Relaxed crystal structures

Si2CN (Pnnm), relaxed in r2SCAN:
{"group": "Pnnm", "cell": {"a": 13.618, "b": 4.362, "c": 2.984}, "sites": [["Si", "4g", 0.0814, 0.1002, 0], ["Si", "4g", 0.1946, 0.5726, 0.5], ["C", "4g", 0.1893, 0.8232, 0], ["N", "4g", 0.0972, 0.3127, 0.5]]}

Ti3VC3N (Pm-3m), relaxed in r2SCAN:
{"group": "Pm-3m", "cell": {"a": 4.253}, "sites": [["V", "1a", 0, 0, 0], ["Ti", "3c", 0, 0.5, 0.5], ["C", "3d", 0.5, 0, 0], ["N", "1b", 0.5, 0.5, 0.5]]}

Ti3CrC4 (Pm-3m), relaxed in r2SCAN:
{"group": "Pm-3m", "cell": {"a": 4.283}, "sites": [["Cr", "1a", 0, 0, 0], ["Ti", "3c", 0, 0.5, 0.5], ["C", "3d", 0.5, 0, 0], ["C", "1b", 0.5, 0.5, 0.5]]}

Ti3CrC4 (Pm-3m), no spin, relaxed in r2SCAN:
{"group": "Pm-3m", "cell": {"a": 4.258}, "sites": [["Cr", "1a", 0, 0, 0], ["Ti", "3c", 0, 0.5, 0.5], ["C", "3d", 0.5, 0, 0], ["C", "1b", 0.5, 0.5, 0.5]]}

Ti2CN (P4/mmm), no spin, relaxed in r2SCAN:
{"group": "P4/mmm", "cell": {"a": 3.025, "c": 4.275}, "sites": [["C", "1a", 0, 0, 0], ["N", "1d", 0.5, 0.5, 0.5], ["Ti", "1c", 0.5, 0.5, 0], ["Ti", "1b", 0, 0, 0.5]]}

Ti2CN (I41/amd), no spin, relaxed in r2SCAN:
{"group": "I4_1/amd", "origin": 1, "cell": {"a": 4.271, "c": 8.585}, "sites": [["C", "4a", 0, 0, 0], ["N", "4b", 0, 0, 0.5], ["Ti", "8e", 0, 0, 0.2473]]}
